Relaxed structures from a DFT study of these cases:
- an O vacancy with added 2 F near the interface of amorphous Al2O3 on bixbyite In2O3(001)
- an O vacancy near the interface of amorphous Al2O3 on bixbyite In2O3(001)

They can include metastable forms and reference structures, such as a clean host or a free molecule. Learned potentials proposed many of the starting structures, and made any amorphous part.

A periodic cell (Al44F2In48O137), relaxed in r2SCAN:
231
Lattice="10.1571 0 0 0 10.1571 0 0 0 26.5713" pbc="T T T"
O 6.467 4.032 0.12
O 1.937 4.513 0.247
O 3.862 9.478 0.335
In 2.664 7.767 0.934
In 7.859 2.696 1.109
In 0.068 4.967 1.061
In 7.586 7.758 1.134
In 0.199 9.829 1.052
In 5.276 0.572 1.239
In 2.692 2.792 1.222
In 5.332 5.437 1.248
O 9.306 1.239 2.085
O 1.192 6.433 2.129
O 6.297 9.097 2.133
O 4.192 4.032 2.223
O 3.996 6.793 2.329
O 1.712 9.166 2.401
O 3.655 1.339 2.538
O 8.738 4.129 2.474
O 6.788 6.332 2.518
O 9.067 8.653 2.462
O 6.5 1.736 2.619
O 1.367 3.63 2.675
In 7.823 0.117 3.316
In 2.654 5.239 3.307
In 0.482 7.757 3.64
In 9.981 2.66 3.672
In 5.524 7.746 3.666
In 4.918 2.673 3.754
In 2.673 0.14 3.979
In 7.798 5.213 4.053
O 1.36 1.69 4.827
O 6.457 3.658 4.829
O 9.12 6.792 4.796
O 4.013 8.712 4.752
O 6.805 9.172 4.85
O 8.755 1.252 4.865
O 3.667 4.128 4.902
O 1.738 6.346 4.875
O 6.336 6.42 5.234
O 1.265 9.095 5.203
O 4.117 1.316 5.268
O 9.221 4.016 5.255
In 0.176 0.479 6.219
In 2.706 2.683 6.215
In 7.802 2.675 6.232
In 5.245 4.872 6.237
In 0.177 5.564 6.217
In 2.688 7.761 6.212
In 7.778 7.758 6.203
In 5.249 9.948 6.202
O 6.367 1.334 7.182
O 1.29 4.023 7.204
O 4.121 6.415 7.176
O 9.213 9.094 7.173
O 3.674 9.181 7.539
O 1.756 1.254 7.581
O 9.15 1.705 7.645
O 6.828 4.101 7.569
O 8.758 6.337 7.554
O 1.363 6.79 7.648
O 6.442 8.724 7.617
O 4.058 3.626 7.666
In 7.793 0.13 8.4
In 2.714 5.207 8.415
In 4.909 7.751 8.732
In 0.55 2.666 8.77
In 5.607 2.667 8.777
In 9.976 7.758 8.762
In 2.735 0.152 9.107
In 7.811 5.218 9.1
O 6.464 6.795 9.844
O 6.84 1.238 9.94
O 9.172 3.645 9.864
O 3.687 6.33 9.929
O 1.372 8.739 9.87
O 8.759 9.176 9.944
O 4.075 1.713 9.965
O 1.79 4.076 9.986
O 6.405 4.014 10.321
O 9.234 6.404 10.346
O 4.149 9.11 10.295
O 1.316 1.335 10.368
In 5.267 0.447 11.328
In 7.861 2.665 11.263
In 0.228 4.86 11.295
In 5.277 5.561 11.257
In 2.714 7.779 11.257
In 7.773 7.751 11.311
In 0.18 9.958 11.305
In 2.736 2.65 11.39
O 4.204 4.028 12.316
O 1.339 6.391 12.293
O 6.347 9.066 12.308
O 9.267 1.347 12.357
O 6.522 1.737 12.619
O 8.844 4.072 12.632
O 6.812 6.283 12.614
O 4.056 6.85 12.602
O 9.158 8.751 12.659
O 1.758 9.162 12.666
O 3.708 1.216 12.818
O 1.421 3.659 12.764
In 7.773 0.094 13.44
In 2.831 5.27 13.493
In 5.023 2.659 13.803
In 0.546 7.698 13.8
In 10.07 2.693 13.911
In 5.491 7.529 13.95
In 8.006 5.284 14.116
In 2.649 0.032 14.299
F 3.264 3.312 14.768
O 9.034 6.997 14.756
O 4.267 9.042 14.945
O 6.59 3.714 14.985
O 6.918 9.02 15.021
O 1.149 1.399 15.098
O 4.351 5.588 15.125
O 8.702 1.177 15.154
O 5.877 1.32 15.244
O 1.849 6.295 15.177
O 9.235 4.003 15.425
O 6.676 6.432 15.384
O 1.193 8.938 15.469
Al 7.328 2.205 15.751
Al 5.532 9.883 15.819
Al 7.939 7.849 15.917
Al 10.142 0.148 16.087
Al 5.838 4.977 16.087
Al 3.079 5.045 16.302
O 1.569 3.978 16.434
F 3.283 1.254 16.478
Al 1.835 2.195 16.738
Al 10.149 4.797 16.73
Al 1.555 7.343 16.666
O 9.113 9.013 16.808
O 4.547 4.069 17.049
O 10.147 6.527 17.197
O 7.328 4.915 17.379
O 0.577 1.114 17.511
O 7.3 2.107 17.523
O 7.113 7.697 17.496
O 5.637 9.882 17.543
O 2.769 6.216 17.625
O 1.345 8.521 18.049
O 9.698 3.978 18.327
Al 9.733 8.153 18.339
Al 7.917 3.538 18.387
Al 7.518 6.309 18.448
O 2.384 2.816 18.465
Al 4.121 3.222 18.52
Al 5.826 8.331 18.645
Al 6.476 0.857 18.69
O 4.09 8.047 18.975
Al 0.679 0.716 19.252
O 4.96 1.832 19.346
Al 2.523 8.735 19.339
Al 1.03 3.613 19.365
Al 3.34 6.275 19.383
O 6.133 6.625 19.436
O 8.848 6.941 19.485
O 4.229 4.597 19.619
O 9.617 9.572 19.568
O 6.88 3.952 19.727
O 6.684 9.481 19.69
O 2.382 0.284 19.758
O 7.674 1.489 20.025
O 0.248 2.203 20.158
O 1.834 4.873 20.293
O 2.068 7.335 20.299
Al 5.883 5.335 20.616
Al 3.887 1.029 20.75
Al 8.156 9.865 20.673
Al 6.438 2.594 20.903
O 4.236 6.28 21.211
Al 8.525 6.792 21.274
Al 3.616 4.259 21.39
Al 9.208 2.286 21.542
O 3.047 2.489 21.49
Al 1.618 6.184 21.64
O 5.488 1.252 21.721
O 5.382 3.961 21.776
O 7.256 5.694 21.755
O 7.86 8.385 21.806
O 3.699 9.514 21.763
O 9.12 0.557 22.012
O 10.012 6.129 22.017
O 7.709 2.968 22.098
Al 3.948 7.74 22.189
O 0.106 3.395 22.496
O 2.463 4.685 22.717
Al 1.787 2.863 22.803
O 1.453 0.98 22.934
O 2.361 7.366 22.861
Al 6.898 4.252 23.082
Al 2.9 0.014 23.193
Al 6.905 8.302 23.343
Al 10.122 0.09 23.386
Al 9.924 4.957 23.405
Al 5.698 1.205 23.463
O 5.181 7.749 23.486
O 0.08 8.587 23.949
O 6.865 10.034 23.975
O 4.078 0.938 24.114
O 6.135 2.743 24.158
O 8.398 4.677 24.17
O 6.09 5.401 24.173
O 7.917 7.385 24.437
Al 1.729 7.72 24.538
O 1.629 3.147 24.589
O 0.821 5.882 24.567
O 2.472 9.365 24.651
O 9.464 1.062 24.778
Al 4.802 6.375 24.887
Al 2.301 4.864 25.122
O 4.085 4.598 25.313
Al 7.461 5.801 25.261
Al 7.899 0.358 25.367
O 3.111 6.829 25.445
Al 9.423 7.778 25.384
Al 0.448 2.251 25.568
Al 5.249 3.285 25.571
Al 3.215 0.481 25.741
O 5.998 6.747 26.289
O 0.854 8.082 26.321
O 8.587 9.154 26.303
O 4.209 2.015 26.428
O 1.578 1.176 26.523
O 6.926 1.18 26.517
O 8.771 6.344 26.538
O 9.572 3.229 26.552

A periodic cell (Al44F2In48O137), relaxed in r2SCAN:
231
Lattice="10.1571 0 0 0 10.1571 0 0 0 26.5713" pbc="T T T"
O 6.533 4.022 0.127
O 1.931 4.525 0.194
O 3.851 9.428 0.322
In 2.636 7.724 0.915
In 0.072 4.95 1.023
In 7.859 2.676 1.141
In 7.574 7.723 1.141
In 0.192 9.798 1.069
In 5.252 0.536 1.249
In 2.694 2.802 1.183
In 5.286 5.401 1.187
O 9.296 1.214 2.097
O 1.176 6.41 2.123
O 6.289 9.073 2.134
O 4.19 4.004 2.222
O 3.978 6.765 2.302
O 1.706 9.13 2.405
O 3.64 1.322 2.529
O 8.753 4.121 2.478
O 6.753 6.292 2.501
O 9.056 8.625 2.465
O 6.489 1.707 2.628
O 1.37 3.611 2.65
In 7.816 0.095 3.323
In 2.647 5.218 3.296
In 0.478 7.733 3.641
In 5.507 7.713 3.65
In 4.908 2.655 3.749
In 9.985 2.652 3.667
In 2.664 0.125 3.97
In 7.788 5.198 4.039
O 4.009 8.693 4.742
O 1.357 1.68 4.825
O 6.45 3.642 4.826
O 9.112 6.776 4.796
O 6.796 9.152 4.848
O 8.753 1.239 4.867
O 3.659 4.116 4.9
O 1.735 6.329 4.871
O 6.331 6.406 5.229
O 1.261 9.082 5.203
O 4.109 1.3 5.265
O 9.217 4.004 5.254
In 0.173 0.471 6.216
In 2.704 2.673 6.212
In 7.799 2.666 6.226
In 5.241 4.86 6.229
In 0.172 5.552 6.213
In 2.686 7.75 6.204
In 7.772 7.746 6.198
In 5.247 9.935 6.192
O 6.364 1.325 7.179
O 1.289 4.016 7.205
O 4.121 6.407 7.174
O 9.209 9.086 7.171
O 3.672 9.172 7.535
O 1.753 1.247 7.58
O 9.148 1.7 7.646
O 6.828 4.095 7.568
O 8.758 6.333 7.555
O 1.362 6.783 7.645
O 6.441 8.717 7.616
O 4.057 3.619 7.664
In 7.791 0.125 8.395
In 2.715 5.204 8.411
In 4.907 7.747 8.727
In 0.549 2.663 8.767
In 5.612 2.666 8.772
In 9.979 7.756 8.756
In 2.738 0.15 9.102
In 7.811 5.217 9.097
O 6.466 6.798 9.845
O 6.847 1.241 9.937
O 9.178 3.65 9.868
O 3.687 6.331 9.93
O 1.374 8.737 9.87
O 8.763 9.178 9.944
O 4.078 1.714 9.959
O 1.79 4.079 9.987
O 6.409 4.018 10.322
O 9.239 6.406 10.347
O 4.151 9.111 10.293
O 1.321 1.336 10.365
In 5.271 0.453 11.318
In 7.87 2.674 11.26
In 0.233 4.867 11.299
In 5.283 5.57 11.255
In 2.716 7.781 11.257
In 7.781 7.755 11.306
In 0.185 9.96 11.3
In 2.74 2.657 11.381
O 4.205 4.041 12.306
O 1.341 6.397 12.309
O 6.354 9.076 12.303
O 9.283 1.358 12.359
O 6.529 1.747 12.608
O 8.853 4.08 12.649
O 6.824 6.293 12.617
O 4.059 6.857 12.603
O 9.164 8.754 12.663
O 1.762 9.174 12.666
O 3.715 1.23 12.807
O 1.429 3.667 12.767
In 7.789 0.116 13.425
In 2.835 5.271 13.504
In 5.033 2.686 13.783
In 0.555 7.714 13.812
In 10.082 2.712 13.925
In 5.5 7.556 13.929
In 8.023 5.303 14.128
In 2.642 0.069 14.287
F 3.276 3.3 14.76
O 9.051 7.008 14.789
O 4.269 9.084 14.933
O 6.609 3.745 14.977
O 6.924 9.049 14.999
O 1.169 1.438 15.135
O 4.362 5.576 15.106
O 8.716 1.204 15.15
O 5.897 1.366 15.221
O 1.877 6.343 15.196
O 6.67 6.463 15.38
O 9.265 4.029 15.459
O 1.196 8.979 15.467
Al 7.349 2.243 15.745
Al 5.546 9.932 15.774
Al 7.931 7.878 15.904
Al 10.15 0.182 16.103
Al 5.842 4.992 16.078
Al 3.106 5.115 16.326
O 1.606 4.042 16.469
F 3.29 1.338 16.587
Al 1.594 7.399 16.676
Al 1.826 2.252 16.79
Al 0.013 4.832 16.774
O 9.1 9.04 16.801
O 4.554 4.126 17.094
O 0.05 6.562 17.247
O 7.351 4.938 17.36
O 0.549 1.166 17.536
O 7.318 2.157 17.515
O 7.087 7.734 17.48
O 5.673 9.968 17.492
O 2.912 6.348 17.611
O 1.316 8.604 18.024
Al 9.707 8.172 18.322
Al 7.933 3.574 18.401
O 9.719 4.03 18.39
Al 7.404 6.324 18.43
O 2.342 2.888 18.533
Al 4.087 3.275 18.559
Al 5.827 8.457 18.558
Al 6.472 0.925 18.674
O 4.115 8.269 18.954
Al 0.641 0.75 19.276
O 4.938 1.866 19.348
Al 3.699 6.468 19.32
O 5.882 6.566 19.263
Al 2.498 8.8 19.295
Al 1.02 3.642 19.493
O 8.723 6.977 19.466
O 9.598 9.58 19.586
O 6.842 3.994 19.703
O 4.137 4.633 19.685
O 6.686 9.516 19.657
O 2.34 0.321 19.779
O 7.641 1.524 20.001
O 2.127 7.303 20.138
O 0.208 2.219 20.21
O 1.759 4.768 20.642
Al 5.829 5.334 20.614
Al 8.126 9.923 20.672
Al 3.88 1.044 20.756
Al 6.439 2.619 20.9
O 4.304 6.377 21.207
Al 8.45 6.856 21.261
O 3.034 2.462 21.517
Al 3.559 4.255 21.484
Al 1.498 6.354 21.471
Al 9.258 2.328 21.642
O 5.499 1.26 21.72
O 7.19 5.759 21.704
O 5.375 3.967 21.773
O 7.805 8.441 21.806
O 3.684 9.518 21.763
O 9.084 0.588 22.036
O 9.946 6.2 21.975
O 7.73 3.032 22.071
Al 3.948 7.762 22.226
O 0.17 3.421 22.587
O 2.309 7.336 22.766
O 1.419 0.957 22.936
Al 1.853 2.826 22.92
Al 6.858 4.264 23.076
O 2.755 4.491 23.075
Al 2.875 0.015 23.184
Al 10.094 0.074 23.395
Al 9.904 5.003 23.382
Al 6.875 8.331 23.359
Al 5.669 1.211 23.468
O 5.159 7.783 23.528
O 0.063 8.566 23.932
O 6.838 10.05 23.993
O 4.046 0.938 24.11
O 8.37 4.711 24.127
O 6.118 2.753 24.152
O 6.059 5.418 24.154
O 7.9 7.398 24.424
O 0.84 5.857 24.508
Al 1.707 7.663 24.496
O 2.473 9.313 24.616
O 1.665 3.013 24.693
O 9.44 1.033 24.791
Al 4.809 6.388 24.914
Al 2.384 4.788 25.028
Al 7.446 5.808 25.249
Al 7.873 0.35 25.389
O 3.106 6.796 25.363
Al 9.405 7.782 25.384
Al 0.43 2.188 25.613
Al 5.297 3.24 25.629
O 4.177 4.614 25.556
Al 3.192 0.434 25.739
O 6.019 6.759 26.286
O 0.847 8.051 26.298
O 8.571 9.145 26.315
O 4.208 1.968 26.431
O 6.894 1.187 26.52
O 8.77 6.336 26.513
O 1.556 1.097 26.558
O 9.557 3.194 26.562
